Relaxed structures: I4/mmm TiGa3(001) on Fm-3m LaMg3(100)

2 cells of TiGa3(001) on 1 of LaMg3(100), with [1-10] along [011]; the film is strained by −0.4% and −0.4% in the plane and +0.4% along its normal. The learned potential PET-MAD placed the film on the substrate, for up to three pairs of terminations. DFT then relaxed up to 6 Å on each side of the interface, with the rest of the substrate held and the rest of the film rigid, and the same atoms of each slab alone.

The interface (18 Ga, 4 La, 12 Mg and 6 Ti atoms), relaxed in r2SCAN+rVV10:
40
Lattice="5.2818 0 0 0 5.2818 0 0 0 40.32" pbc="T T F"
Mg 5.278 2.636 6.826
Mg 2.643 5.278 6.825
La 2.641 2.641 8.796
Mg 0 5.276 8.768
Mg 2.646 0.002 10.636
Mg 0.004 2.641 10.636
La 0 0 12.453
Mg 2.641 2.641 12.453
Mg 2.641 0 14.321
Mg 0 2.641 14.321
Mg 5.278 0.011 16.113
La 2.639 2.647 16.177
Mg 2.632 0.009 17.98
Mg 5.279 2.668 17.98
Mg 2.63 2.671 19.982
La 5.27 0.034 20.075
Ga 1.336 1.417 22.418
Ga 3.901 1.416 22.413
Ga 1.338 3.978 22.428
Ga 3.898 3.979 22.423
Ti 5.256 0.063 24.434
Ga 2.616 0.06 24.528
Ti 2.617 2.7 24.512
Ga 5.258 2.703 24.528
Ga 1.295 1.384 26.668
Ga 3.935 1.384 26.667
Ga 1.295 4.025 26.668
Ga 3.935 4.024 26.668
Ti 2.615 0.063 28.817
Ti 5.256 2.704 28.817
Ga 5.256 0.063 28.939
Ga 2.615 2.704 28.939
Ga 1.303 1.382 31.038
Ga 3.944 1.386 31.037
Ga 1.303 4.027 31.037
Ga 3.944 4.023 31.038
Ti 5.255 0.056 33.171
Ti 2.614 2.696 33.171
Ga 2.615 0.056 33.609
Ga 5.256 2.697 33.609

The strained slab of I4/mmm TiGa3(001) alone (18 Ga and 6 Ti atoms), relaxed in r2SCAN+rVV10:
24
Lattice="5.2818 0 0 0 5.2818 0 0 0 25.6" pbc="T T F"
Ga 1.293 1.398 7.155
Ga 3.934 1.398 7.155
Ga 1.293 4.039 7.155
Ga 3.934 4.039 7.155
Ga 2.613 0.077 9.336
Ti 5.254 0.077 9.311
Ti 2.613 2.718 9.311
Ga 5.254 2.718 9.336
Ga 1.293 1.397 11.488
Ga 3.934 1.397 11.488
Ga 1.293 4.038 11.488
Ga 3.934 4.038 11.488
Ti 2.612 0.077 13.64
Ti 5.253 2.718 13.64
Ga 5.253 0.077 13.762
Ga 2.612 2.718 13.762
Ga 1.3 1.396 15.861
Ga 3.941 1.4 15.86
Ga 1.3 4.041 15.86
Ga 3.941 4.037 15.861
Ti 5.252 0.069 17.993
Ti 2.611 2.71 17.993
Ga 2.612 0.07 18.432
Ga 5.253 2.711 18.432

The interface (18 Ga, 4 La, 12 Mg and 6 Ti atoms), relaxed in r2SCAN+rVV10:
40
Lattice="5.2818 0 0 0 5.2818 0 0 0 40.32" pbc="T T F"
Mg 5.278 2.636 6.904
Mg 2.643 5.278 6.903
Mg 0 5.276 8.846
La 2.641 2.641 8.873
Mg 2.646 0.002 10.714
Mg 0.004 2.641 10.714
La 0 0 12.531
Mg 2.641 2.641 12.531
Mg 2.641 0 14.398
Mg 0 2.641 14.398
Mg 0.035 0.025 16.219
La 2.655 2.645 16.276
Mg 5.278 2.72 18.081
Mg 2.738 5.267 18.079
Mg 2.608 2.593 19.899
La 0.116 0.094 20.027
Ga 3.626 3.552 22.243
Ti 3.535 0.897 22.645
Ti 0.967 3.471 22.642
Ga 0.923 0.857 22.775
Ga 2.258 2.187 24.776
Ga 4.862 2.22 24.769
Ga 2.291 4.792 24.768
Ga 4.893 4.821 24.788
Ga 3.583 0.869 26.946
Ga 0.941 3.511 26.946
Ti 0.943 0.871 26.982
Ti 3.58 3.508 26.968
Ga 2.262 2.19 29.157
Ga 4.902 2.189 29.16
Ga 2.261 4.83 29.16
Ga 4.903 4.83 29.157
Ti 3.576 0.864 31.262
Ti 0.935 3.505 31.262
Ga 0.938 0.866 31.378
Ga 3.579 3.507 31.378
Ga 2.257 2.193 33.512
Ga 4.901 2.189 33.508
Ga 2.26 4.83 33.508
Ga 4.898 4.834 33.512

The strained slab of I4/mmm TiGa3(001) alone (18 Ga and 6 Ti atoms), relaxed in r2SCAN+rVV10:
24
Lattice="5.2818 0 0 0 5.2818 0 0 0 25.6" pbc="T T F"
Ga 0.971 0.886 7.237
Ga 3.611 3.527 7.243
Ti 3.612 0.887 7.611
Ti 0.97 3.527 7.611
Ga 2.291 2.208 9.663
Ga 4.933 2.208 9.662
Ga 2.292 4.849 9.662
Ga 4.933 4.85 9.663
Ga 3.611 0.888 11.815
Ga 0.97 3.529 11.815
Ti 0.97 0.888 11.912
Ti 3.611 3.529 11.912
Ga 2.293 2.211 14.075
Ga 4.933 2.21 14.079
Ga 2.292 4.851 14.079
Ga 4.934 4.852 14.075
Ti 3.608 0.886 16.181
Ti 0.967 3.526 16.181
Ga 0.969 0.887 16.297
Ga 3.61 3.528 16.297
Ga 2.288 2.214 18.431
Ga 4.932 2.211 18.427
Ga 2.291 4.851 18.427
Ga 4.929 4.855 18.431

The interface (18 Ga, 4 La, 12 Mg and 6 Ti atoms), relaxed in r2SCAN+rVV10:
40
Lattice="5.2818 0 0 0 5.2818 0 0 0 40.32" pbc="T T F"
La 0.006 5.279 7.16
Mg 2.638 2.638 7.431
Mg 2.652 0.001 9.088
Mg 5.279 2.638 9.087
Mg 0.004 5.279 10.91
La 2.636 2.643 10.96
Mg 2.641 0 12.766
Mg 0 2.641 12.766
La 0 0 14.634
Mg 2.641 2.641 14.634
Mg 0 2.641 16.467
Mg 2.637 5.276 16.467
La 2.64 2.633 18.241
Mg 5.268 0.001 18.319
Mg 0.003 2.66 20.106
Mg 2.601 5.27 20.106
Ga 3.923 1.34 22.168
Ga 1.307 3.956 22.214
Ti 1.278 1.309 22.425
Ti 3.953 3.984 22.423
Ga 2.614 0.006 24.532
Ga 5.252 0.008 24.55
Ga 2.616 2.644 24.522
Ga 5.254 2.646 24.532
Ga 1.293 1.327 26.701
Ti 3.935 1.325 26.742
Ti 1.291 3.968 26.742
Ga 3.932 3.966 26.701
Ga 2.615 0.008 28.924
Ga 5.255 0.007 28.927
Ga 2.614 2.648 28.927
Ga 5.256 2.648 28.924
Ti 1.289 1.323 31.029
Ti 3.93 3.964 31.029
Ga 3.932 1.325 31.145
Ga 1.291 3.966 31.145
Ga 2.61 0.011 33.279
Ga 5.254 0.007 33.276
Ga 2.613 2.648 33.276
Ga 5.251 2.652 33.279
